Relaxed structures: PbO on SnSb2Te4

In the stack, the two sheets are strained by up to about 3% to share a cell.

The stack (O30Pb30Sb28Sn14Te56), relaxed in r2SCAN+rVV10:
158
Lattice="11.6291 0 0 0 19.7529 0 0 0 31.1457" pbc="T T F"
Te 7.458 1.396 7.019
Te 3.301 2.806 7.018
Te 10.777 4.219 7.02
Te 6.625 5.626 7.018
Te 2.468 7.037 7.018
Te 9.949 8.452 7.019
Te 5.797 9.861 7.017
Te 1.642 11.272 7.018
Te 9.124 12.686 7.017
Te 4.968 14.097 7.016
Te 0.814 15.51 7.018
Te 8.292 16.921 7.018
Te 4.136 18.331 7.018
Te 11.611 19.743 7.02
Sb 4.976 0.931 8.663
Sb 0.827 2.343 8.657
Sb 8.298 3.759 8.659
Sb 4.149 5.173 8.663
Sb 11.624 6.584 8.659
Sb 7.467 7.998 8.666
Sb 3.318 9.407 8.667
Sb 10.79 10.815 8.662
Sb 6.634 12.224 8.668
Sb 2.487 13.632 8.665
Sb 9.957 15.041 8.66
Sb 5.803 16.451 8.666
Sb 1.656 17.859 8.662
Sb 9.127 19.272 8.659
Te 2.492 0.472 10.642
Te 9.966 1.884 10.645
Te 5.808 3.291 10.643
Te 1.659 4.704 10.645
Te 9.132 6.113 10.641
Te 4.978 7.521 10.634
Te 0.831 8.936 10.638
Te 8.302 10.346 10.632
Te 4.153 11.755 10.627
Te 0.005 13.171 10.635
Te 7.475 14.579 10.63
Te 3.326 15.991 10.631
Te 10.802 17.404 10.64
Te 6.643 18.812 10.637
Sn 11.622 0 12.52
Sn 7.483 1.411 12.528
Sn 3.322 2.825 12.516
Sn 10.796 4.234 12.529
Sn 6.654 5.647 12.531
Sn 2.491 7.057 12.524
Sn 9.966 8.463 12.539
Sn 5.82 9.879 12.535
Sn 1.657 11.288 12.533
Sn 9.138 12.696 12.538
Sn 4.987 14.107 12.537
Sn 0.825 15.518 12.531
Sn 8.31 16.926 12.532
Sn 4.154 18.338 12.525
Te 4.981 0.934 14.426
Te 0.823 2.365 14.43
Te 8.3 3.766 14.429
Te 4.147 5.177 14.437
Te 11.622 6.601 14.428
Te 7.475 7.995 14.426
Te 3.323 9.409 14.433
Te 10.809 10.825 14.419
Te 6.653 12.215 14.41
Te 2.503 13.637 14.426
Te 9.989 15.049 14.408
Te 5.822 16.444 14.409
Te 1.668 17.875 14.426
Te 9.145 19.282 14.415
Sb 2.495 0.481 16.376
Sb 9.985 1.889 16.405
Sb 5.818 3.304 16.384
Sb 1.668 4.705 16.401
Sb 9.148 6.117 16.419
Sb 4.984 7.528 16.402
Sb 0.837 8.932 16.417
Sb 8.315 10.347 16.412
Sb 4.157 11.758 16.395
Sb 0.01 13.167 16.412
Sb 7.489 14.584 16.383
Sb 3.324 15.999 16.375
Sb 10.812 17.407 16.399
Sb 6.654 18.827 16.366
Te 7.474 1.396 18.028
Te 3.319 2.858 18.037
Te 5.041 14.134 18.023
Te 8.331 16.915 18.029
Te 4.174 18.378 18.005
Te 0.009 0.015 18.056
Te 10.802 4.238 18.076
Te 6.65 5.647 18.053
Te 2.505 7.085 18.07
Te 9.984 8.472 18.082
Te 5.854 9.892 18.056
Te 1.697 11.318 18.07
Te 9.171 12.697 18.061
Te 0.862 15.548 18.054
Pb 0.314 2.149 21.698
Pb 4.203 2.131 21.723
Pb 8.076 2.162 21.733
Pb 0.31 6.1 21.697
Pb 4.192 6.091 21.697
Pb 8.079 6.101 21.711
Pb 0.302 10.04 21.702
Pb 4.172 10.048 21.704
Pb 8.063 10.049 21.693
Pb 0.303 13.982 21.707
Pb 4.164 13.994 21.737
Pb 8.05 14.007 21.702
Pb 0.311 17.939 21.704
Pb 8.056 17.968 21.728
Pb 4.187 17.933 21.751
O 0.31 0.169 22.892
O 4.187 0.165 22.937
O 8.067 0.184 22.933
O 2.249 2.146 22.942
O 0.313 4.126 22.895
O 4.189 4.119 22.903
O 8.07 4.134 22.929
O 2.251 6.095 22.937
O 6.128 6.097 22.94
O 0.308 8.07 22.908
O 4.185 8.07 22.897
O 8.064 8.075 22.905
O 2.239 10.043 22.95
O 6.121 10.046 22.931
O 9.995 10.045 22.945
O 0.303 12.011 22.91
O 4.178 12.017 22.923
O 8.059 12.023 22.892
O 9.992 13.994 22.941
O 0.304 15.963 22.899
O 8.061 15.978 22.907
O 6.133 2.15 22.973
O 10.017 2.151 22.963
O 10.01 6.099 22.957
O 2.227 13.991 22.975
O 6.119 13.995 22.956
O 4.18 15.962 22.953
O 2.237 17.944 22.968
O 6.128 17.948 22.988
O 10.003 17.949 22.95
Pb 2.248 4.123 24.141
Pb 2.248 8.067 24.145
Pb 6.123 8.074 24.14
Pb 6.128 12.015 24.146
Pb 9.993 12.02 24.145
Pb 10 15.969 24.146
Pb 2.237 0.174 24.154
Pb 6.129 0.176 24.175
Pb 10.014 0.171 24.155
Pb 6.123 4.132 24.156
Pb 10.015 4.128 24.158
Pb 10.001 8.075 24.151
Pb 2.237 12.012 24.16
Pb 2.229 15.967 24.167
Pb 6.132 15.964 24.168
